Relaxed structures from a DFT study of CH3CHCHC adsorbed on Al/Ir-terminated IrAl(110)

They can include metastable forms and reference structures, such as a clean host or a free molecule. Learned potentials proposed many of the starting structures, and made any amorphous part.

A slab (Al32C4H5Ir32), relaxed in rev-vdW-DF2 with the first 32 atoms held:
73
Lattice="10.4141 0 0 -3.4714 9.8185 0 0 0 25" pbc="T T F"
Ir 0.868 1.227 6
Al 3.471 1.227 6
Ir 6.075 1.227 6
Al 8.678 1.227 6
Al 0 3.682 6
Ir 2.603 3.682 6
Al 5.207 3.682 6
Ir 7.81 3.682 6
Ir -0.868 6.136 6
Al 1.736 6.136 6
Ir 4.339 6.136 6
Al 6.943 6.136 6
Al -1.736 8.591 6
Ir 0.868 8.591 6
Al 3.471 8.591 6
Ir 6.075 8.591 6
Al 0 0 8.126
Ir 2.603 0 8.126
Al 5.207 0 8.126
Ir 7.81 0 8.126
Ir -0.868 2.455 8.126
Al 1.736 2.455 8.126
Ir 4.339 2.455 8.126
Al 6.943 2.455 8.126
Al -1.736 4.909 8.126
Ir 0.868 4.909 8.126
Al 3.471 4.909 8.126
Ir 6.075 4.909 8.126
Ir -2.603 7.364 8.126
Al 0 7.364 8.126
Ir 2.603 7.364 8.126
Al 5.207 7.364 8.126
Ir 0.839 1.238 10.216
Ir 6.079 1.223 10.203
Ir 2.583 3.707 10.218
Ir 7.831 3.659 10.217
Ir -0.838 6.125 10.219
Ir 4.335 6.14 10.203
Ir 0.872 8.589 10.203
Ir 6.07 8.594 10.203
Al 3.473 1.226 10.278
Al 8.666 1.209 10.26
Al 0.001 3.683 10.282
Al 5.207 3.682 10.259
Al 6.941 6.138 10.278
Al 1.748 6.154 10.26
Al -1.736 8.591 10.259
Al 3.471 8.59 10.28
Ir 7.824 0.019 12.287
Ir 4.367 2.47 12.275
Ir 6.044 4.893 12.275
Ir 2.587 7.341 12.288
Ir -2.598 7.396 12.275
Ir -0.872 9.784 12.275
Ir -0.812 2.532 12.409
Ir 0.811 4.828 12.424
Al 0.004 0.024 12.537
Al 5.199 0.004 12.504
Al 1.841 2.375 12.471
Al 6.963 2.465 12.536
Al 3.451 4.898 12.543
Al 8.567 4.982 12.47
Al -0.003 7.341 12.542
Al 5.214 7.358 12.504
C -0.013 3.692 13.828
C -0.015 3.717 15.259
H 9.178 2.025 15.491
H 0.554 4.519 15.746
C -0.68 2.811 16.017
C -0.713 2.804 17.5
H -0.327 1.846 17.889
H 8.662 2.877 17.862
H -0.128 3.624 17.936

A slab (Al32C4H5Ir32), relaxed in rev-vdW-DF2 with the first 32 atoms held:
73
Lattice="10.4141 0 0 -3.4714 9.8185 0 0 0 25" pbc="T T F"
Ir 0.868 1.227 6
Al 3.471 1.227 6
Ir 6.075 1.227 6
Al 8.678 1.227 6
Al 0 3.682 6
Ir 2.603 3.682 6
Al 5.207 3.682 6
Ir 7.81 3.682 6
Ir -0.868 6.136 6
Al 1.736 6.136 6
Ir 4.339 6.136 6
Al 6.943 6.136 6
Al -1.736 8.591 6
Ir 0.868 8.591 6
Al 3.471 8.591 6
Ir 6.075 8.591 6
Al 0 0 8.126
Ir 2.603 0 8.126
Al 5.207 0 8.126
Ir 7.81 0 8.126
Ir -0.868 2.455 8.126
Al 1.736 2.455 8.126
Ir 4.339 2.455 8.126
Al 6.943 2.455 8.126
Al -1.736 4.909 8.126
Ir 0.868 4.909 8.126
Al 3.471 4.909 8.126
Ir 6.075 4.909 8.126
Ir -2.603 7.364 8.126
Al 0 7.364 8.126
Ir 2.603 7.364 8.126
Al 5.207 7.364 8.126
Ir 0.875 1.244 10.199
Al 3.481 1.219 10.239
Ir 2.598 3.685 10.193
Ir 7.818 3.66 10.246
Ir -0.858 6.124 10.192
Ir 4.322 6.144 10.187
Al 6.951 6.136 10.227
Ir 0.881 8.584 10.195
Ir 6.047 8.603 10.221
Ir 6.134 1.205 10.269
Al 8.697 1.233 10.303
Al -0.001 3.679 10.271
Al 5.194 3.685 10.281
Al 1.731 6.125 10.268
Al -1.724 8.585 10.271
Al 3.47 8.586 10.304
Ir 6.072 5.014 12.249
Ir 4.253 2.419 12.263
Ir 0.862 4.882 12.283
Ir 2.575 7.323 12.289
Ir 7.818 7.32 12.253
Ir -0.813 9.813 12.268
Ir -0.788 2.338 12.395
Al -3.327 9.751 12.43
Al 3.474 4.885 12.51
Al 8.686 4.884 12.493
Al -0.016 7.343 12.518
Al 5.202 7.346 12.462
Al 1.754 9.801 12.462
Ir 4.45 9.767 12.47
Al 1.728 2.427 12.594
Al 6.699 2.671 12.551
C 8.079 1.863 13.633
C 7.807 0.767 14.507
C 5.241 9.489 14.633
H 6.309 9.758 14.654
H 6.843 0.715 15.032
H 5.512 7.417 15.232
H 3.841 8.022 15.396
C 4.901 8.298 15.487
H 5.118 8.537 16.543

A slab (Al32C4H5Ir32), relaxed in rev-vdW-DF2 with the first 32 atoms held:
73
Lattice="10.4141 0 0 -3.4714 9.8185 0 0 0 25" pbc="T T F"
Ir 0.868 1.227 6
Al 3.471 1.227 6
Ir 6.075 1.227 6
Al 8.678 1.227 6
Al 0 3.682 6
Ir 2.603 3.682 6
Al 5.207 3.682 6
Ir 7.81 3.682 6
Ir -0.868 6.136 6
Al 1.736 6.136 6
Ir 4.339 6.136 6
Al 6.943 6.136 6
Al -1.736 8.591 6
Ir 0.868 8.591 6
Al 3.471 8.591 6
Ir 6.075 8.591 6
Al 0 0 8.126
Ir 2.603 0 8.126
Al 5.207 0 8.126
Ir 7.81 0 8.126
Ir -0.868 2.455 8.126
Al 1.736 2.455 8.126
Ir 4.339 2.455 8.126
Al 6.943 2.455 8.126
Al -1.736 4.909 8.126
Ir 0.868 4.909 8.126
Al 3.471 4.909 8.126
Ir 6.075 4.909 8.126
Ir -2.603 7.364 8.126
Al 0 7.364 8.126
Ir 2.603 7.364 8.126
Al 5.207 7.364 8.126
Ir 0.872 1.225 10.203
Ir 6.07 1.23 10.203
Ir 2.607 3.678 10.203
Ir 7.782 3.692 10.217
Ir 4.359 6.114 10.217
Ir -0.888 6.162 10.218
Ir 0.864 8.595 10.203
Ir 6.105 8.579 10.219
Al 3.471 1.227 10.28
Al 8.678 1.227 10.259
Al 0.001 3.681 10.278
Al 5.194 3.664 10.261
Al 1.736 6.136 10.259
Al 6.944 6.137 10.282
Al -1.723 8.609 10.26
Al 3.469 8.593 10.279
Ir 7.816 0.032 12.275
Ir 9.542 2.421 12.275
Ir 4.353 2.474 12.288
Ir 0.896 4.925 12.275
Ir 2.573 7.348 12.275
Ir -0.884 9.796 12.288
Ir 6.132 4.987 12.41
Ir 7.755 7.283 12.422
Al 1.728 2.459 12.504
Al 6.946 2.479 12.538
Al -1.63 4.83 12.471
Al 3.492 4.92 12.535
Al -0.02 7.353 12.543
Al 5.096 7.437 12.47
Al 1.743 9.813 12.504
Al 6.94 9.797 12.541
C 6.921 6.155 13.828
C 6.914 6.192 15.258
H 5.685 4.507 15.499
H 7.484 6.997 15.741
C 6.242 5.295 16.021
C 6.203 5.302 17.504
H 6.581 4.346 17.904
H 5.162 5.385 17.86
H 6.791 6.123 17.934

A slab (Al32C4H5Ir32), relaxed in rev-vdW-DF2 with the first 32 atoms held:
73
Lattice="10.4141 0 0 -3.4714 9.8185 0 0 0 25" pbc="T T F"
Ir 0.868 1.227 6
Al 3.471 1.227 6
Ir 6.075 1.227 6
Al 8.678 1.227 6
Al 0 3.682 6
Ir 2.603 3.682 6
Al 5.207 3.682 6
Ir 7.81 3.682 6
Ir -0.868 6.136 6
Al 1.736 6.136 6
Ir 4.339 6.136 6
Al 6.943 6.136 6
Al -1.736 8.591 6
Ir 0.868 8.591 6
Al 3.471 8.591 6
Ir 6.075 8.591 6
Al 0 0 8.126
Ir 2.603 0 8.126
Al 5.207 0 8.126
Ir 7.81 0 8.126
Ir -0.868 2.455 8.126
Al 1.736 2.455 8.126
Ir 4.339 2.455 8.126
Al 6.943 2.455 8.126
Al -1.736 4.909 8.126
Ir 0.868 4.909 8.126
Al 3.471 4.909 8.126
Ir 6.075 4.909 8.126
Ir -2.603 7.364 8.126
Al 0 7.364 8.126
Ir 2.603 7.364 8.126
Al 5.207 7.364 8.126
Ir 0.881 1.218 10.19
Ir 6.044 1.247 10.239
Al 0.003 3.675 10.242
Ir 7.815 3.696 10.201
Ir -0.865 6.138 10.194
Ir 4.35 6.106 10.246
Al 6.951 6.146 10.248
Ir 0.863 8.598 10.194
Al 3.477 8.586 10.243
Ir 6.083 8.581 10.195
Al 3.476 1.226 10.297
Al 8.685 1.223 10.273
Ir 2.651 3.666 10.253
Al 5.215 3.683 10.296
Al 1.731 6.137 10.278
Al -1.734 8.58 10.264
Ir -0.811 2.437 12.272
Ir 6.195 4.813 12.347
Ir 0.817 4.868 12.263
Ir -2.592 7.336 12.275
Ir 2.614 7.415 12.259
Ir -0.871 9.777 12.275
Ir 4.366 9.764 12.265
Al 1.748 2.435 12.415
Ir 4.455 2.362 12.53
Al 7.086 2.364 12.474
Al 0.017 7.331 12.511
Al 5.218 7.326 12.484
Al 1.767 9.769 12.512
Al 6.947 9.79 12.52
Al -1.705 4.878 12.577
Al 3.271 5.055 12.609
C 4.737 4.31 13.65
C 4.869 3.209 14.55
C 3.742 2.364 14.741
H 2.768 2.872 14.737
H 5.823 2.971 15.041
H 3.077 0.372 15.256
H 4.809 0.667 15.562
C 3.808 1.124 15.586
H 3.57 1.385 16.632

A slab (Al32C4H5Ir32), relaxed in rev-vdW-DF2 with the first 32 atoms held:
73
Lattice="10.4141 0 0 -3.4714 9.8185 0 0 0 25" pbc="T T F"
Ir 0.868 1.227 6
Al 3.471 1.227 6
Ir 6.075 1.227 6
Al 8.678 1.227 6
Al 0 3.682 6
Ir 2.603 3.682 6
Al 5.207 3.682 6
Ir 7.81 3.682 6
Ir -0.868 6.136 6
Al 1.736 6.136 6
Ir 4.339 6.136 6
Al 6.943 6.136 6
Al -1.736 8.591 6
Ir 0.868 8.591 6
Al 3.471 8.591 6
Ir 6.075 8.591 6
Al 0 0 8.126
Ir 2.603 0 8.126
Al 5.207 0 8.126
Ir 7.81 0 8.126
Ir -0.868 2.455 8.126
Al 1.736 2.455 8.126
Ir 4.339 2.455 8.126
Al 6.943 2.455 8.126
Al -1.736 4.909 8.126
Ir 0.868 4.909 8.126
Al 3.471 4.909 8.126
Ir 6.075 4.909 8.126
Ir -2.603 7.364 8.126
Al 0 7.364 8.126
Ir 2.603 7.364 8.126
Al 5.207 7.364 8.126
Ir 0.898 1.223 10.21
Ir 6.074 1.228 10.194
Al -0.003 3.658 10.229
Ir 2.622 3.676 10.191
Ir 7.801 3.693 10.2
Ir -0.883 6.131 10.199
Ir 4.323 6.164 10.231
Ir 0.862 8.582 10.211
Ir 6.081 8.573 10.225
Al 3.478 1.232 10.28
Al 8.684 1.233 10.274
Al 5.211 3.697 10.267
Al 1.772 6.119 10.295
Al 6.945 6.153 10.314
Al -1.757 8.591 10.281
Al 3.469 8.588 10.297
Ir 0.858 4.771 12.244
Ir 7.792 0.033 12.28
Ir -0.861 2.491 12.272
Ir 4.353 2.473 12.281
Ir 6.066 4.922 12.294
Al 0.131 7.164 12.265
Al 5.178 0.027 12.437
Ir 2.624 7.39 12.406
Ir -2.564 7.502 12.43
Ir -0.925 9.772 12.351
Al 10.34 0.082 12.506
Al 6.964 2.479 12.524
Al 3.453 4.91 12.502
Al 8.642 4.935 12.517
Al 1.756 2.393 12.58
Al 5.236 7.386 12.555
C -0.956 8.21 13.666
C 0.027 7.535 14.372
C 1.52 7.831 14.435
H 4.891 0.199 14.808
H -0.266 6.596 14.868
H 1.994 6.972 14.927
C 1.891 9.099 15.207
H 2.978 9.252 15.224
H 1.523 9.012 16.245
